Relaxed crystal structures

MnTiO4 (Pmn21), relaxed in r2SCAN+U:
{"group": "Pmn2_1", "cell": {"a": 2.926, "b": 8.99, "c": 4.497}, "sites": [["Mn", "2a", 0, 0.119, 0], ["Ti", "2a", 0, 0.6311, 0.0006], ["O", "2a", 0, 0.2696, 0.7046], ["O", "2a", 0, 0.9761, 0.31], ["O", "2a", 0, 0.7853, 0.6892], ["O", "2a", 0, 0.4685, 0.3056]]}

ScTiRuO6 (P312), relaxed in r2SCAN+U:
{"group": "P312", "cell": {"a": 5.028, "c": 4.562}, "sites": [["Sc", "1a", 0, 0, 0], ["Ti", "1d", "1/3", "2/3", 0.5], ["Ru", "1f", "2/3", "1/3", 0.5], ["O", "6l", 0.3482, 0.0016, 0.2685]]}

ScTiRuO6 (Pmn21), relaxed in r2SCAN+U:
{"group": "Pmn2_1", "cell": {"a": 3.052, "b": 14.018, "c": 4.703}, "sites": [["Ru", "2a", 0, 0.0842, 0], ["Ti", "2a", 0, 0.42, 0.0339], ["Sc", "2a", 0, 0.737, 0.0245], ["O", "2a", 0, 0.1743, 0.7158], ["O", "2a", 0, 0.9851, 0.3209], ["O", "2a", 0, 0.5183, 0.7337], ["O", "2a", 0, 0.3158, 0.3083], ["O", "2a", 0, 0.86, 0.6896], ["O", "2a", 0, 0.6416, 0.3431]]}

ScTiOsO6 (P312), relaxed in r2SCAN+U:
{"group": "P312", "cell": {"a": 5.046, "c": 4.572}, "sites": [["Sc", "1a", 0, 0, 0], ["Ti", "1d", "1/3", "2/3", 0.5], ["Os", "1f", "2/3", "1/3", 0.5], ["O", "6l", 0.3465, 0.0007, 0.2684]]}

Sc2Ti3IrO12 (P312), relaxed in r2SCAN+U:
{"group": "P312", "cell": {"a": 5.045, "c": 9.117}, "sites": [["Sc", "2g", 0, 0, 0.2709], ["Ti", "1c", "1/3", "2/3", 0], ["Ir", "1e", "2/3", "1/3", 0], ["Ti", "1d", "1/3", "2/3", 0.5], ["Ti", "1f", "2/3", "1/3", 0.5], ["O", "6l", 0.3515, 0.0043, 0.8859], ["O", "6l", 0.3485, -0.0001, 0.3838]]}

TiO2 (P-31m), relaxed in r2SCAN+U:
{"group": "P-31m", "cell": {"a": 4.954, "c": 4.331}, "sites": [["Ti", "1a", 0, 0, 0], ["Ti", "2d", "1/3", "2/3", 0.5], ["O", "6k", 0.3324, 0, 0.2586]]}

Sc2Ti3IrO12 (P2), relaxed in r2SCAN+U:
{"group": "P2", "cell": {"a": 4.993, "b": 8.697, "c": 9.089, "beta": 90.26}, "sites": [["Ir", "1c", 0.5, 0.1482, 0], ["Ir", "1a", 0, 0.6844, 0], ["Ti", "1a", 0, 0.3483, 0], ["Ti", "1d", 0.5, 0.15, 0.5], ["Ti", "1b", 0, 0.6789, 0.5], ["Ti", "1b", 0, 0.3413, 0.5], ["Ti", "2e", 0.5063, 0.8198, 0.2622], ["Sc", "2e", 0.0017, 0.0246, 0.2595], ["Sc", "2e", 0.5039, 0.4737, 0.2583], ["O", "2e", 0.3467, 0.998, 0.8767], ["O", "2e", 0.8216, 0.1727, 0.8893], ["O", "2e", 0.8315, 0.8314, 0.8789], ["O", "2e", 0.8421, 0.5074, 0.8882], ["O", "2e", 0.3136, 0.672, 0.8722], ["O", "2e", 0.3247, 0.3139, 0.8858], ["O", "2e", 0.3572, 0.9924, 0.3641], ["O", "2e", 0.8181, 0.178, 0.3863], ["O", "2e", 0.8329, 0.8316, 0.3681], ["O", "2e", 0.8393, 0.5088, 0.3921], ["O", "2e", 0.3277, 0.6699, 0.3626], ["O", "2e", 0.3205, 0.314, 0.3824]]}

Sc2Ti3IrO12 (P2/c), relaxed in r2SCAN+U:
{"group": "P2/c", "cell": {"a": 4.626, "b": 16.75, "c": 5.046, "beta": 90.23}, "sites": [["Sc", "2f", 0.5, 0.0567, 0.25], ["Ir", "2e", 0, 0.8786, 0.25], ["Sc", "2e", 0, 0.2327, 0.25], ["Ti", "2f", 0.5, 0.7129, 0.25], ["Ti", "2f", 0.5, 0.3926, 0.25], ["Ti", "2e", 0, 0.5535, 0.25], ["O", "4g", 0.2554, 0.0441, 0.8972], ["O", "4g", 0.2137, 0.1301, 0.431], ["O", "4g", 0.2394, 0.207, 0.9035], ["O", "4g", 0.2925, 0.3026, 0.4296], ["O", "4g", 0.2639, 0.3754, 0.9232], ["O", "4g", 0.2263, 0.462, 0.4215]]}

ScRhTiO6 (P312), relaxed in r2SCAN+U:
{"group": "P312", "cell": {"a": 5.021, "c": 4.568}, "sites": [["Sc", "1a", 0, 0, 0], ["Ti", "1d", "1/3", "2/3", 0.5], ["Rh", "1f", "2/3", "1/3", 0.5], ["O", "6l", 0.3455, 0, 0.2684]]}

Sc2Ti3IrO12 (P321), relaxed in r2SCAN+U:
{"group": "P321", "cell": {"a": 8.642, "c": 9.212}, "sites": [["Ir", "3e", 0.3103, 0, 0], ["Ti", "2d", "1/3", "2/3", 0.0053], ["Ti", "3f", 0.314, 0, 0.5], ["Ti", "2d", "1/3", "2/3", 0.4987], ["Ti", "2c", 0, 0, 0.2652], ["Sc", "6g", 0.6376, -0.0005, 0.2611], ["O", "6g", 0.112, 0.894, 0.1246], ["O", "6g", 0.4642, 0.579, 0.1135], ["O", "6g", 0.2243, 0.782, 0.889], ["O", "6g", 0.107, 0.8905, 0.6375], ["O", "6g", 0.4647, 0.5811, 0.6134], ["O", "6g", 0.2244, 0.7808, 0.3874]]}

ScTiOsO6 (P321), relaxed in r2SCAN+U:
{"group": "P321", "cell": {"a": 8.644, "c": 4.648}, "sites": [["Sc", "3e", 0.6374, 0, 0], ["Ti", "3f", 0.3034, 0, 0.5], ["Os", "1a", 0, 0, 0], ["Os", "2d", "1/3", "2/3", 0.5027], ["O", "6g", 0.1069, 0.8911, 0.7662], ["O", "6g", 0.462, 0.5775, 0.7252], ["O", "6g", 0.2237, 0.7802, 0.278]]}

ScTiOsO6 (P1), relaxed in r2SCAN+U:
{"group": "P1", "cell": {"a": 4.542, "b": 5.091, "c": 8.616, "alpha": 90.74, "beta": 102.22, "gamma": 92.53}, "sites": [["Sc", "1a", 0, 0, 0], ["Sc", "1a", 0.2241, 0.4868, 0.4438], ["Ti", "1a", 0.3456, 0.9959, 0.6546], ["Ti", "1a", 0.5751, 0.4672, 0.1091], ["Os", "1a", 0.7105, 0.9672, 0.3211], ["Os", "1a", 0.879, 0.5056, 0.7827], ["O", "1a", 0.0175, 0.8344, 0.49], ["O", "1a", 0.0973, 0.3211, 0.6423], ["O", "1a", 0.1262, 0.8357, 0.8049], ["O", "1a", 0.163, 0.3959, 0.9714], ["O", "1a", 0.4462, 0.0889, 0.1284], ["O", "1a", 0.4693, 0.6296, 0.2855], ["O", "1a", 0.4892, 0.1411, 0.4679], ["O", "1a", 0.5598, 0.6696, 0.6285], ["O", "1a", 0.6632, 0.1707, 0.8126], ["O", "1a", 0.6705, 0.6518, 0.9327], ["O", "1a", 0.9131, 0.286, 0.2645], ["O", "1a", 0.9156, 0.7767, 0.1885]]}

ScTiOsO6 (P42nm), relaxed in r2SCAN+U:
{"group": "P4_2nm", "cell": {"a": 4.67, "c": 9.182}, "sites": [["Os", "2a", 0, 0, 0], ["Sc", "2a", 0, 0, 0.3317], ["Ti", "2a", 0, 0, 0.6635], ["O", "4c", 0.2975, 0.2975, 0.0084], ["O", "4c", 0.3149, 0.3149, 0.3334], ["O", "4c", 0.2991, 0.2991, 0.655]]}
